Relaxed structures from a DFT study of interstitial F in amorphous In-Ga oxide (In:Ga = 3:1)

They can include metastable forms and reference structures, such as a clean host or a free molecule. Learned potentials proposed many of the starting structures, and made any amorphous part.

A periodic cell (FGa18In54O108, charge -1), relaxed in r2SCAN:
181
Lattice="13.272 0 0 0 13.272 0 0 0 13.272" pbc="T T T"
O 5.848 2.348 0.054
O 8.702 7.399 0.131
O 7.878 12.851 0.225
O 8.577 4.806 0.282
O 5.01 12.877 0.282
O 3.282 2.349 0.414
O 3.732 5.187 0.445
O 9.043 9.946 0.406
O 11.536 2.694 0.516
O 1.078 7.04 0.46
O 3.127 10.365 0.555
O 5.982 7.22 0.847
In 12.204 0.392 0.854
Ga 12.865 10.69 0.939
In 9.534 11.83 1.101
In 12.683 4.31 1.175
Ga 7.453 6.067 1.209
O 5.984 10.374 1.216
In 6.603 0.806 1.417
In 9.707 2.585 1.443
O 11.27 5.842 1.375
In 12.524 7.631 1.359
O 1.451 4.117 1.464
In 1.702 1.957 1.694
In 4.61 3.589 1.675
Ga 9.111 8.579 1.687
O 6.471 4.646 1.946
O 11.516 11.453 1.92
In 4.244 11.634 1.896
In 2.311 6.018 2.011
In 5.113 8.63 2.177
O 0.195 9.456 2.167
O 10.865 8.536 2.299
O 10.786 0.946 2.436
O 0.339 0.594 2.451
O 8.207 1.617 2.555
O 8.558 6.775 2.64
O 3.161 7.863 2.593
Ga 10.069 5.7 2.772
O 5.666 2.223 2.855
O 9.369 4.027 2.954
O 7.922 9.183 3.032
O 8.755 11.919 3.023
O 5.811 12.809 2.961
O 3.073 2.5 3.121
O 12.345 3.715 3.13
O 0.475 6.629 3.147
In 7.382 3.39 3.381
In 6.902 11.013 3.398
O 3.046 12.739 3.387
O 3.708 5.122 3.48
In 11.601 10.15 3.632
O 4.799 10.313 3.58
In 12.17 1.784 3.79
O 5.9 7.504 3.773
In 1.479 8.531 3.808
In 4.463 1.007 4.046
In 9.161 0.361 4.095
In 1.074 12.725 4.176
Ga 7.664 7.794 4.267
In 12.845 5.158 4.507
O 10.803 6.107 4.458
O 1.784 10.483 4.487
Ga 3.127 3.721 4.583
O 12.488 11.861 4.717
In 4.4 6.666 4.865
O 0.534 1.313 4.979
F 6.309 3.916 5.05
O 12.961 9.061 5.025
O 10.294 9.422 5.105
In 3.636 11.311 5.12
O 10.793 1.106 5.194
O 1.439 4.238 5.176
O 7.656 1.279 5.307
O 7.938 6.226 5.359
O 2.58 7.584 5.504
O 3.801 2.348 5.581
O 7.131 11.17 5.626
Ga 9.554 5.407 5.696
O 9.152 3.673 5.82
O 9.676 12.145 5.81
O 4.696 13.055 5.798
O 7.881 8.762 5.917
O 12.107 3.658 6.03
In 11.452 7.884 5.959
Ga 8.991 10.398 6.062
Ga 0.426 10.532 6.095
Ga 11.431 12.664 6.152
O 3.831 5.15 6.319
O 13.018 6.392 6.279
O 1.599 12.108 6.281
In 6.732 13.087 6.428
In 0.638 2.619 6.521
In 1.818 5.811 6.622
O 5.424 7.485 6.638
In 7.369 2.985 6.706
O 4.252 10.145 6.666
In 10.509 2.387 6.891
Ga 6.987 6.539 6.947
In 6.207 9.515 6.89
O 10.336 6.244 7.15
O 12.262 11.268 7.224
In 3.958 1.424 7.434
In 3.061 8.678 7.418
O 11.867 0.758 7.476
O 6.045 1.644 7.63
O 6.586 4.791 7.6
O 1.165 9.626 7.614
In 12.158 5.086 7.809
O 1.771 1.532 7.914
O 0.897 4.269 7.925
Ga 4.733 4.726 7.915
O 11.401 8.582 7.963
O 9.301 10.307 7.971
O 8.759 2.218 8.19
In 1.563 12.708 8.202
O 1.954 7.035 8.279
O 7.079 12.619 8.431
O 3.857 3.259 8.517
O 7.711 7.27 8.455
Ga 11.169 10.424 8.477
O 3.599 12.877 8.545
O 11.104 3.527 8.58
In 9.775 7.329 8.943
In 0.189 8.202 8.871
O 6.129 10.194 8.869
O 4.819 5.886 9.347
In 1.956 3.235 9.419
O 12.238 6.476 9.403
O 3.834 8.641 9.396
In 11.752 0.467 9.5
In 7.183 1.369 9.481
In 8.585 11.566 9.538
In 5.24 12.076 9.465
O 10.755 11.867 9.643
In 9.561 3.591 9.919
O 0.399 12.636 9.959
In 6.806 6.101 10.082
In 3.062 6.795 10.118
O 12.343 9.664 10.061
O 0.084 2.042 10.221
Ga 5.357 9.189 10.225
O 7.557 3.265 10.421
O 8.94 5.829 10.364
O 8.415 0.095 10.603
O 5.59 0.534 10.618
O 2.019 5.012 10.703
O 9.83 8.605 10.686
O 10.626 1.62 10.825
O 1.096 7.681 10.836
O 6.475 8.017 11.078
O 2.763 2.352 11.154
In 13.216 5.967 11.196
O 7.658 10.708 11.222
O 10.954 4.434 11.328
O 4.882 10.791 11.269
In 0.07 11.03 11.284
In 1.316 0.787 11.424
O 1.942 10.194 11.402
Ga 11.48 8.711 11.465
In 12.131 2.797 11.766
O 2.945 12.923 11.783
O 6.118 5.303 11.946
Ga 9.347 0.676 12.018
O 3.753 7.497 12.044
In 8.181 8.876 11.996
In 4.395 1.207 12.184
Ga 3.269 11.196 12.185
O 11.706 7.089 12.308
In 9.916 5.902 12.369
In 7.251 3.567 12.458
O 0.171 4.367 12.453
In 2.307 3.965 12.576
In 2.03 8.526 12.66
In 6.471 11.509 12.733
O 12.452 9.598 12.764
O 8.768 2.154 12.917
Ga 4.948 6.382 12.852
O 10.611 12.973 12.949
O 0.462 1.585 13.122
O 0.17 12.079 13.133

A periodic cell (FGa18In54O108, charge -1), relaxed in HSE06:
181
Lattice="13.272 0 0 0 13.272 0 0 0 13.272" pbc="T T T"
O 5.845 2.339 0.043
O 8.711 7.425 0.114
O 8.552 4.849 0.228
O 7.858 12.834 0.234
O 5.007 12.868 0.267
O 3.267 2.344 0.401
O 3.721 5.17 0.45
O 9.033 9.959 0.412
O 11.535 2.693 0.507
O 1.08 7.07 0.486
O 3.142 10.393 0.565
O 5.968 7.216 0.846
In 12.218 0.384 0.868
Ga 12.811 10.664 0.943
In 9.519 11.834 1.113
In 12.673 4.293 1.17
Ga 7.452 6.081 1.184
O 5.977 10.362 1.218
In 6.608 0.795 1.411
O 1.439 4.129 1.444
O 11.312 5.848 1.408
In 9.726 2.532 1.454
In 12.555 7.614 1.452
In 4.612 3.559 1.635
In 1.697 1.973 1.696
Ga 9.118 8.584 1.682
O 6.458 4.641 1.895
O 11.485 11.428 1.944
In 4.25 11.639 1.896
In 2.316 6.021 2.02
In 5.109 8.63 2.179
O 0.182 9.464 2.189
O 10.868 8.538 2.304
O 10.811 0.945 2.449
O 0.354 0.605 2.467
O 8.206 1.607 2.568
O 8.556 6.772 2.618
O 3.157 7.872 2.596
O 5.662 2.214 2.833
Ga 10.064 5.699 2.761
O 9.359 4.025 2.897
O 5.796 12.807 2.942
O 7.935 9.189 3.038
O 8.719 11.95 3.014
O 3.082 2.521 3.102
O 12.383 3.693 3.135
O 0.493 6.636 3.169
In 7.376 3.401 3.307
In 6.898 11.017 3.403
O 3.043 12.74 3.403
O 3.697 5.151 3.494
O 4.807 10.322 3.572
In 11.607 10.139 3.655
In 12.18 1.775 3.809
O 5.894 7.516 3.776
In 1.496 8.547 3.828
In 4.458 1.009 4.032
In 9.159 0.354 4.117
In 1.079 12.725 4.201
Ga 7.658 7.807 4.268
O 10.807 6.079 4.447
In 12.844 5.146 4.507
O 1.795 10.491 4.513
Ga 3.138 3.735 4.572
O 12.501 11.853 4.73
In 4.395 6.681 4.871
O 0.532 1.303 5.001
F 6.369 3.89 5.01
O 12.971 9.06 5.038
O 10.312 9.403 5.129
In 3.652 11.311 5.108
O 10.797 1.1 5.199
O 1.451 4.248 5.175
O 7.677 1.244 5.342
O 7.962 6.25 5.362
O 2.583 7.588 5.513
O 3.792 2.345 5.564
O 7.119 11.178 5.629
Ga 9.567 5.413 5.7
O 9.18 3.68 5.842
O 9.688 12.119 5.774
O 4.7 13.056 5.778
O 7.87 8.787 5.91
O 12.133 3.644 6.04
In 11.474 7.886 5.988
Ga 8.994 10.39 6.066
Ga 0.419 10.536 6.117
Ga 11.424 12.648 6.158
O 3.83 5.161 6.319
O 13.019 6.377 6.271
O 1.572 12.103 6.32
In 6.718 13.078 6.441
In 0.68 2.643 6.503
In 1.823 5.819 6.621
O 5.44 7.482 6.62
O 4.242 10.115 6.632
In 7.393 2.967 6.688
In 10.522 2.383 6.899
Ga 6.982 6.522 6.936
In 6.195 9.515 6.88
O 10.352 6.254 7.149
O 12.234 11.243 7.223
In 3.974 1.449 7.426
In 3.044 8.69 7.429
O 11.803 0.724 7.504
O 6.052 1.651 7.623
O 6.581 4.772 7.551
O 1.146 9.595 7.619
In 12.173 5.077 7.806
O 1.779 1.553 7.91
O 0.915 4.27 7.922
Ga 4.743 4.729 7.904
O 11.381 8.568 7.992
O 9.296 10.334 7.979
O 8.759 2.226 8.192
In 1.587 12.747 8.217
O 1.969 7.033 8.278
O 7.699 7.263 8.44
O 7.083 12.63 8.442
O 3.855 3.27 8.506
Ga 11.161 10.414 8.491
O 3.62 12.897 8.521
O 11.09 3.546 8.568
O 6.088 10.219 8.844
In 9.744 7.342 8.924
In 0.197 8.19 8.888
O 4.836 5.889 9.334
In 1.967 3.244 9.418
O 12.305 6.448 9.391
O 3.839 8.633 9.395
In 11.755 0.439 9.517
In 7.186 1.375 9.478
In 5.244 12.103 9.47
In 8.59 11.589 9.551
O 10.757 11.846 9.671
In 9.548 3.589 9.897
O 0.412 12.629 9.966
In 6.795 6.15 10.098
In 3.079 6.787 10.11
O 12.361 9.654 10.069
O 0.077 2.034 10.236
Ga 5.354 9.217 10.214
O 8.925 5.845 10.334
O 7.577 3.24 10.442
O 8.413 0.107 10.613
O 5.574 0.564 10.599
O 2.035 5.012 10.711
O 9.831 8.601 10.678
O 10.641 1.594 10.831
O 1.117 7.675 10.838
O 6.488 8.058 11.061
O 2.751 2.359 11.153
In 13.241 5.973 11.197
O 7.645 10.719 11.219
O 10.89 4.396 11.331
O 4.873 10.811 11.259
In 0.071 11.021 11.296
In 1.31 0.804 11.433
O 1.936 10.196 11.441
Ga 11.483 8.693 11.456
In 12.111 2.803 11.756
O 2.928 12.931 11.781
O 6.107 5.306 11.932
Ga 9.351 0.693 12.022
O 3.746 7.471 12.044
In 8.198 8.901 11.989
In 4.391 1.199 12.18
Ga 3.27 11.211 12.199
In 9.893 5.917 12.316
O 11.693 7.055 12.253
O 0.155 4.364 12.437
In 7.249 3.567 12.459
In 2.292 3.961 12.575
In 2.036 8.511 12.647
In 6.465 11.493 12.747
O 12.427 9.593 12.755
Ga 4.936 6.361 12.863
O 8.751 2.146 12.95
O 10.59 13.004 12.999
O 0.463 1.57 13.138
O 0.124 12.055 13.146
